Relaxed structures from a DFT study of interstitial O at the 30° Shockley partial in Si (Fd-3m)

They can include metastable forms and reference structures, such as a clean host or a free molecule. Learned potentials proposed many of the starting structures, and made any amorphous part.

The defect in the perfect supercell (OSi576), relaxed in r2SCAN:
577
Lattice="20.0042 -18.8602 0 20.0042 18.8602 0 0 0 15.3993" pbc="T T T"
Si 20.003 -16.504 0
Si 22.226 -15.717 0
Si 15.559 -13.36 0
Si 22.226 -13.36 0.001
Si 17.781 -12.575 0
Si 24.449 -12.574 0.001
Si 11.115 -10.216 -0.001
Si 17.781 -10.217 0.001
Si 24.45 -10.216 0.002
Si 13.337 -9.43 0
Si 20.004 -9.432 0.001
Si 26.673 -9.428 0.003
Si 13.337 -7.073 -0.001
Si 20.002 -7.075 0.002
Si 26.623 -7.07 0.038
Si 15.558 -6.287 0
Si 22.223 -6.288 0.005
Si 15.558 -3.93 -0.001
Si 22.223 -3.93 0.005
Si 28.869 -3.911 0.033
Si 35.555 -3.928 0.005
Si 11.114 -3.142 -0.001
Si 17.78 -3.146 0.001
Si 24.444 -3.142 0.01
Si 24.447 -0.785 0.005
Si 37.783 -0.788 -0.001
Si 31.098 -0.738 0.039
Si -0.003 -0.001 -0.001
Si 6.668 0.002 -0.001
Si 20.003 -0.001 0
Si 26.669 0.004 0.009
Si 33.338 -0.002 0.003
Si 6.668 2.359 -0.001
Si 26.671 2.361 0.004
Si 33.34 2.356 0.002
Si 8.891 3.146 -0.001
Si 22.227 3.143 -0.001
Si 28.893 3.147 0.005
Si 35.562 3.143 0.001
Si 8.891 5.504 0
Si 28.895 5.504 0
Si 31.119 6.287 0
Si 11.11 8.651 0.005
Si 28.822 -6.269 0.075
Si 31.075 -3.078 0.078
Si 13.296 11.816 0.174
Si 18.892 -15.718 1.925
Si 18.892 -13.361 1.926
Si 25.56 -13.359 1.926
Si 14.448 -12.573 1.926
Si 21.114 -12.575 1.926
Si 14.448 -10.216 1.925
Si 21.114 -10.218 1.927
Si 27.779 -10.214 1.93
Si 10.005 -9.429 1.923
Si 16.67 -9.431 1.926
Si 23.336 -9.431 1.929
Si 30.001 -9.426 1.932
Si 10.006 -7.072 1.921
Si 16.669 -7.074 1.926
Si 23.315 -7.073 1.942
Si 12.227 -6.286 1.923
Si 18.891 -6.29 1.927
Si 5.557 -3.928 1.921
Si 12.225 -3.929 1.923
Si 18.891 -3.933 1.925
Si 25.545 -3.925 1.942
Si 7.78 -3.142 1.923
Si 14.447 -3.144 1.924
Si 21.113 -3.145 1.929
Si 34.445 -3.14 1.932
Si 1.11 -0.786 1.923
Si 7.78 -0.784 1.923
Si 14.447 -0.786 1.922
Si 21.115 -0.788 1.925
Si 27.774 -0.774 1.942
Si 34.448 -0.783 1.93
Si 3.333 0 1.923
Si 10.002 0.002 1.923
Si 16.67 -0.002 1.921
Si 23.336 0 1.929
Si 36.672 0 1.926
Si 3.334 2.358 1.924
Si 10.002 2.359 1.923
Si 16.671 2.355 1.916
Si 23.339 2.357 1.924
Si 29.998 2.38 1.941
Si 36.673 2.357 1.926
Si 5.556 3.144 1.924
Si 12.225 3.145 1.921
Si 18.894 3.142 1.919
Si 25.561 3.145 1.928
Si 32.228 3.145 1.928
Si 12.225 5.503 1.92
Si 18.895 5.499 1.913
Si 25.563 5.502 1.923
Si 32.23 5.502 1.926
Si 7.778 6.289 1.926
Si 14.448 6.289 1.912
Si 21.117 6.286 1.918
Si 27.785 6.289 1.925
Si 14.444 8.649 1.897
Si 21.118 8.644 1.913
Si 27.787 8.646 1.921
Si 16.669 9.432 1.907
Si 23.341 9.431 1.918
Si 16.665 11.789 1.896
Si 23.341 11.788 1.914
Si 18.891 12.573 1.911
Si 25.563 12.575 1.919
Si 18.891 14.93 1.92
Si 21.114 15.717 1.921
Si 29.982 -7.068 1.968
Si 25.526 -6.282 1.957
Si 32.216 -3.908 1.969
Si 27.764 -3.13 1.954
Si 29.99 0.031 1.957
Si 32.196 -6.264 2.051
Si 20.004 -16.503 3.85
Si 22.226 -15.717 3.85
Si 11.115 -10.215 3.849
Si 13.337 -9.43 3.85
Si 13.336 -7.073 3.849
Si 8.896 -6.285 3.845
Si 8.892 -3.928 3.847
Si 15.557 -3.93 3.849
Si 4.446 -3.142 3.846
Si 11.114 -3.143 3.848
Si 17.781 -3.149 3.849
Si 4.446 -0.785 3.848
Si 11.114 -0.785 3.848
Si 17.783 -0.793 3.843
Si 37.785 -0.786 3.849
Si -0.001 -0.001 3.849
Si 6.668 0.001 3.848
Si 13.336 -0.001 3.847
Si 20.004 -0.003 3.848
Si 6.668 2.358 3.849
Si 13.337 2.357 3.845
Si 20.007 2.353 3.842
Si 8.891 3.144 3.848
Si 15.561 3.139 3.84
Si 22.228 3.142 3.847
Si 8.891 5.502 3.849
Si 15.562 5.496 3.833
Si 22.231 5.499 3.841
Si 11.114 6.287 3.847
Si 17.785 6.284 3.837
Si 24.453 6.287 3.846
Si 17.785 8.642 3.83
Si 24.455 8.644 3.841
Si 13.338 9.427 3.832
Si 20.008 9.429 3.837
Si 26.677 9.432 3.845
Si 20.011 11.787 3.832
Si 26.68 11.789 3.841
Si 15.563 12.573 3.831
Si 22.233 12.574 3.839
Si 22.229 14.931 3.844
Si 17.781 15.716 3.847
Si 15.558 -13.359 3.851
Si 22.226 -13.36 3.851
Si 17.781 -12.574 3.851
Si 24.448 -12.574 3.851
Si 17.781 -10.217 3.851
Si 24.446 -10.216 3.854
Si 20.003 -9.432 3.852
Si 26.668 -9.429 3.856
Si 19.994 -7.074 3.857
Si 26.655 -7.071 3.87
Si 15.558 -6.288 3.85
Si 22.211 -6.287 3.864
Si 28.875 -6.282 3.886
Si 22.219 -3.929 3.858
Si 28.886 -3.924 3.87
Si 35.562 -3.929 3.85
Si 24.439 -3.139 3.865
Si 31.106 -3.126 3.886
Si 24.443 -0.782 3.858
Si 31.11 -0.771 3.87
Si 26.664 0.008 3.865
Si 33.337 0.003 3.856
Si 26.669 2.364 3.857
Si 33.339 2.36 3.854
Si 35.562 3.144 3.851
Si 28.889 3.158 3.864
Si 28.893 5.511 3.855
Si 31.118 6.288 3.851
Si 11.113 8.645 3.85
Si 13.341 11.784 3.901
Si 14.457 8.63 5.745
Si 16.687 11.784 5.743
Si 18.892 -15.718 5.775
Si 18.892 -13.36 5.776
Si 25.561 -13.359 5.775
Si 14.447 -12.573 5.776
Si 21.115 -12.574 5.776
Si 14.447 -10.216 5.775
Si 21.114 -10.217 5.777
Si 27.783 -10.215 5.778
Si 10.003 -9.429 5.774
Si 16.669 -9.431 5.776
Si 23.335 -9.43 5.779
Si 10.003 -7.072 5.773
Si 16.665 -7.073 5.778
Si 23.33 -7.073 5.785
Si 30.003 -7.072 5.799
Si 12.225 -6.287 5.774
Si 18.886 -6.288 5.781
Si 25.55 -6.285 5.793
Si 32.227 -6.285 5.786
Si 5.559 -3.927 5.771
Si 12.224 -3.93 5.774
Si 18.888 -3.931 5.777
Si 25.555 -3.927 5.787
Si 32.227 -3.926 5.8
Si 7.781 -3.142 5.772
Si 14.446 -3.145 5.774
Si 21.11 -3.143 5.781
Si 27.778 -3.14 5.794
Si 34.451 -3.143 5.777
Si 1.112 -0.786 5.773
Si 7.78 -0.785 5.773
Si 14.447 -0.788 5.772
Si 21.112 -0.786 5.777
Si 27.779 -0.782 5.787
Si 34.451 -0.786 5.778
Si 3.335 0.001 5.773
Si 10.003 0 5.773
Si 16.673 -0.012 5.767
Si 23.334 0.002 5.782
Si 30 0.009 5.793
Si 36.674 -0.001 5.775
Si 16.677 2.341 5.758
Si 3.334 2.358 5.774
Si 10.003 2.358 5.773
Si 23.336 2.359 5.776
Si 30.003 2.365 5.785
Si 36.674 2.357 5.776
Si 5.557 3.144 5.774
Si 12.226 3.141 5.77
Si 18.897 3.136 5.766
Si 25.558 3.148 5.78
Si 32.227 3.146 5.779
Si 12.228 5.498 5.769
Si 18.902 5.492 5.757
Si 25.561 5.505 5.774
Si 32.229 5.502 5.777
Si 7.78 6.287 5.775
Si 14.454 6.273 5.758
Si 21.122 6.283 5.764
Si 27.782 6.294 5.779
Si 21.127 8.64 5.757
Si 27.784 8.649 5.774
Si 10.002 9.43 5.777
Si 16.678 9.425 5.755
Si 23.347 9.43 5.764
Si 23.357 11.787 5.756
Si 18.908 12.572 5.758
Si 25.574 12.575 5.765
Si 18.897 14.93 5.768
Si 21.119 15.717 5.77
Si 20.004 -16.503 7.699
Si 22.227 -15.717 7.7
Si 15.558 -13.36 7.701
Si 22.227 -13.36 7.7
Si 17.781 -12.575 7.701
Si 24.45 -12.573 7.701
Si 11.114 -10.215 7.7
Si 17.781 -10.217 7.701
Si 24.449 -10.216 7.703
Si 13.336 -9.43 7.7
Si 20.003 -9.431 7.703
Si 26.672 -9.429 7.704
Si 13.334 -7.073 7.7
Si 20 -7.074 7.704
Si 26.669 -7.072 7.714
Si 8.892 -6.286 7.698
Si 15.556 -6.287 7.702
Si 22.221 -6.287 7.709
Si 28.892 -6.287 7.727
Si 8.89 -3.929 7.698
Si 15.556 -3.93 7.7
Si 22.223 -3.929 7.706
Si 28.893 -3.928 7.717
Si 35.569 -3.933 7.694
Si 4.448 -3.141 7.696
Si 11.113 -3.144 7.699
Si 17.779 -3.145 7.702
Si 24.444 -3.142 7.71
Si 31.116 -3.141 7.728
Si 4.447 -0.784 7.698
Si 11.113 -0.787 7.698
Si 17.78 -0.788 7.699
Si 24.446 -0.784 7.706
Si 31.115 -0.783 7.714
Si 37.787 -0.787 7.699
Si 0.001 0 7.698
Si 6.669 0.001 7.698
Si 13.335 -0.002 7.697
Si 20.002 -0.001 7.701
Si 26.668 0.004 7.71
Si 33.339 0 7.704
Si 6.669 2.359 7.699
Si 13.337 2.354 7.695
Si 20.004 2.356 7.696
Si 26.67 2.361 7.705
Si 33.34 2.357 7.703
Si 8.892 3.144 7.698
Si 15.569 3.115 7.68
Si 22.226 3.144 7.7
Si 28.892 3.149 7.708
Si 35.562 3.142 7.701
Si 8.893 5.501 7.699
Si 15.579 5.461 7.664
Si 22.228 5.501 7.695
Si 28.894 5.505 7.703
Si 11.117 6.283 7.695
Si 17.794 6.271 7.68
Si 24.45 6.289 7.698
Si 31.118 6.288 7.702
Si 11.119 8.64 7.695
Si 17.805 8.628 7.668
Si 24.452 8.646 7.694
Si 13.347 9.411 7.665
Si 20.023 9.424 7.68
Si 26.674 9.434 7.698
Si 13.361 11.77 7.654
Si 20.05 11.782 7.662
Si 26.674 11.79 7.697
Si 15.581 12.57 7.664
Si 22.259 12.575 7.679
Si 22.231 14.932 7.694
Si 17.786 15.715 7.695
Si 32.243 -6.297 9.539
Si 14.501 8.559 9.534
Si 16.772 11.766 9.531
Si 18.892 -15.718 9.625
Si 18.893 -13.361 9.625
Si 25.562 -13.358 9.625
Si 14.447 -12.574 9.626
Si 21.116 -12.574 9.626
Si 14.447 -10.217 9.625
Si 21.116 -10.217 9.627
Si 27.786 -10.215 9.626
Si 10.003 -9.429 9.624
Si 16.669 -9.431 9.626
Si 23.338 -9.43 9.629
Si 10.002 -7.072 9.624
Si 16.667 -7.074 9.626
Si 23.335 -7.073 9.632
Si 30.019 -7.078 9.644
Si 12.224 -6.286 9.625
Si 18.889 -6.288 9.628
Si 25.557 -6.286 9.637
Si 5.557 -3.928 9.623
Si 12.224 -3.929 9.624
Si 18.89 -3.931 9.627
Si 25.557 -3.928 9.634
Si 32.238 -3.939 9.645
Si 7.779 -3.142 9.623
Si 14.446 -3.143 9.625
Si 21.112 -3.144 9.629
Si 27.779 -3.141 9.638
Si 34.455 -3.147 9.62
Si 1.113 -0.785 9.623
Si 7.779 -0.785 9.623
Si 14.447 -0.786 9.624
Si 21.114 -0.786 9.626
Si 27.781 -0.783 9.634
Si 34.451 -0.789 9.626
Si 3.335 0.001 9.623
Si 10.002 0 9.623
Si 16.67 -0.002 9.624
Si 23.335 0.001 9.63
Si 30.003 0.003 9.637
Si 36.674 -0.002 9.624
Si 3.335 2.358 9.624
Si 10.002 2.357 9.623
Si 16.672 2.354 9.62
Si 23.337 2.358 9.625
Si 30.005 2.36 9.631
Si 36.674 2.355 9.625
Si 5.558 3.145 9.624
Si 12.225 3.142 9.621
Si 18.894 3.14 9.62
Si 25.559 3.146 9.628
Si 32.228 3.143 9.628
Si 12.229 5.499 9.619
Si 18.896 5.497 9.615
Si 25.561 5.503 9.624
Si 32.229 5.5 9.626
Si 14.473 6.225 9.582
Si 7.781 6.288 9.624
Si 21.118 6.286 9.619
Si 27.783 6.29 9.626
Si 21.121 8.643 9.615
Si 27.784 8.647 9.623
Si 10.006 9.428 9.62
Si 16.701 9.409 9.587
Si 23.342 9.431 9.619
Si 23.342 11.788 9.619
Si 18.962 12.571 9.58
Si 25.564 12.576 9.623
Si 18.896 14.929 9.619
Si 21.117 15.718 9.621
Si 13.551 11.638 11.224
Si 13.396 9.322 11.431
Si 15.685 12.552 11.426
Si 20.004 -16.505 11.549
Si 22.226 -15.717 11.549
Si 11.114 -10.216 11.549
Si 13.336 -9.43 11.55
Si 13.335 -7.073 11.549
Si 8.892 -6.285 11.548
Si 35.554 -3.952 11.538
Si 8.891 -3.928 11.548
Si 15.557 -3.93 11.55
Si 4.445 -3.142 11.547
Si 11.113 -3.142 11.549
Si 4.446 -0.784 11.548
Si 11.113 -0.785 11.549
Si 17.781 -0.788 11.549
Si 37.784 -0.791 11.548
Si 6.668 0.002 11.549
Si 13.336 0.001 11.548
Si 6.669 2.36 11.549
Si 13.336 2.359 11.547
Si 20.005 2.356 11.547
Si 8.892 3.146 11.548
Si 15.56 3.142 11.547
Si 22.226 3.144 11.549
Si 8.895 5.504 11.548
Si 15.561 5.5 11.543
Si 22.228 5.501 11.545
Si 11.117 6.297 11.547
Si 17.785 6.283 11.539
Si 24.45 6.288 11.548
Si 17.788 8.64 11.533
Si 24.452 8.646 11.545
Si 11.131 8.659 11.538
Si 20.009 9.429 11.539
Si 26.674 9.433 11.548
Si 20.007 11.787 11.542
Si 26.675 11.79 11.547
Si 22.229 12.574 11.546
Si 22.227 14.931 11.547
Si 17.772 15.71 11.547
Si 20.003 18.858 11.548
Si 15.558 -13.362 11.55
Si 22.228 -13.36 11.55
Si 17.781 -12.575 11.55
Si 24.451 -12.572 11.55
Si 17.781 -10.218 11.55
Si 24.452 -10.215 11.553
Si 20.004 -9.432 11.551
Si 26.676 -9.428 11.553
Si 20.001 -7.074 11.552
Si 26.677 -7.07 11.559
Si 15.557 -6.287 11.551
Si 22.223 -6.287 11.556
Si 28.901 -6.279 11.573
Si 22.224 -3.93 11.554
Si 28.887 -3.924 11.565
Si 31.112 -3.152 11.574
Si 17.78 -3.145 11.551
Si 24.446 -3.143 11.558
Si 24.447 -0.785 11.555
Si 31.116 -0.792 11.558
Si 20.003 -0.001 11.55
Si 26.669 0.002 11.558
Si 33.339 -0.005 11.552
Si 26.671 2.36 11.553
Si 33.339 2.354 11.552
Si 28.893 3.147 11.555
Si 35.562 3.141 11.55
Si 28.895 5.504 11.551
Si 31.118 6.287 11.55
O 12.938 12.093 12.643
Si 14.444 8.668 13.445
Si 16.647 11.784 13.444
Si 18.891 -15.719 13.474
Si 18.892 -13.361 13.475
Si 25.563 -13.357 13.475
Si 14.447 -12.574 13.475
Si 21.115 -12.575 13.475
Si 14.448 -10.217 13.474
Si 21.116 -10.218 13.476
Si 27.796 -10.209 13.474
Si 10.003 -9.429 13.474
Si 16.67 -9.431 13.475
Si 23.338 -9.43 13.477
Si 30.02 -9.41 13.479
Si 10.003 -7.072 13.473
Si 16.669 -7.074 13.475
Si 23.336 -7.073 13.479
Si 12.225 -6.286 13.474
Si 18.89 -6.288 13.477
Si 25.558 -6.285 13.485
Si 5.557 -3.927 13.472
Si 12.224 -3.929 13.473
Si 18.891 -3.931 13.476
Si 25.555 -3.928 13.485
Si 34.436 -3.165 13.479
Si 7.78 -3.141 13.473
Si 14.447 -3.143 13.474
Si 21.113 -3.144 13.478
Si 27.776 -3.139 13.491
Si 1.11 -0.787 13.473
Si 7.78 -0.784 13.473
Si 14.447 -0.786 13.473
Si 21.114 -0.787 13.475
Si 27.78 -0.782 13.484
Si 34.449 -0.801 13.473
Si 3.333 0 13.473
Si 10.003 0.003 13.473
Si 16.67 -0.002 13.473
Si 23.336 0 13.478
Si 30.003 0.002 13.485
Si 36.67 -0.005 13.474
Si 3.334 2.358 13.474
Si 10.003 2.361 13.473
Si 16.671 2.355 13.47
Si 23.338 2.358 13.474
Si 30.005 2.36 13.478
Si 36.672 2.354 13.475
Si 5.557 3.145 13.474
Si 12.225 3.149 13.471
Si 18.893 3.142 13.47
Si 25.56 3.145 13.477
Si 32.228 3.142 13.476
Si 12.226 5.508 13.471
Si 18.895 5.5 13.466
Si 25.562 5.502 13.473
Si 32.229 5.5 13.475
Si 7.782 6.292 13.474
Si 14.445 6.304 13.466
Si 21.117 6.287 13.469
Si 27.784 6.29 13.475
Si 21.118 8.644 13.466
Si 27.785 8.646 13.473
Si 16.672 9.429 13.455
Si 23.34 9.431 13.469
Si 23.342 11.789 13.469
Si 18.877 12.57 13.466
Si 25.564 12.576 13.471
Si 18.887 14.928 13.47
Si 21.111 15.715 13.47
Si 29.907 -7.051 13.562
Si 32.173 -3.84 13.566
Si 32.044 -6.154 13.832
Si 8.893 -6.285 15.397
Si 8.891 -3.928 15.397
Si 4.444 -3.142 15.396
Si 4.445 -0.785 15.397
Si 11.114 -0.784 15.398
Si 17.782 -0.789 15.397
Si 13.336 0.002 15.397
Si 13.336 2.36 15.395
Si 20.005 2.356 15.395
Si 15.559 3.145 15.391
Si 15.558 5.503 15.386
Si 22.229 5.501 15.394
Si 11.113 6.292 15.397
Si 17.782 6.287 15.389
Si 24.451 6.288 15.397
Si 17.781 8.645 15.383
Si 24.452 8.645 15.394
Si 20.004 9.43 15.388
Si 26.674 9.432 15.397
Si 13.321 9.459 15.384
Si 20.002 11.788 15.385
Si 26.675 11.789 15.395
Si 15.526 12.578 15.383
Si 22.226 12.574 15.39
Si 22.225 14.931 15.394
Si 17.776 15.715 15.396
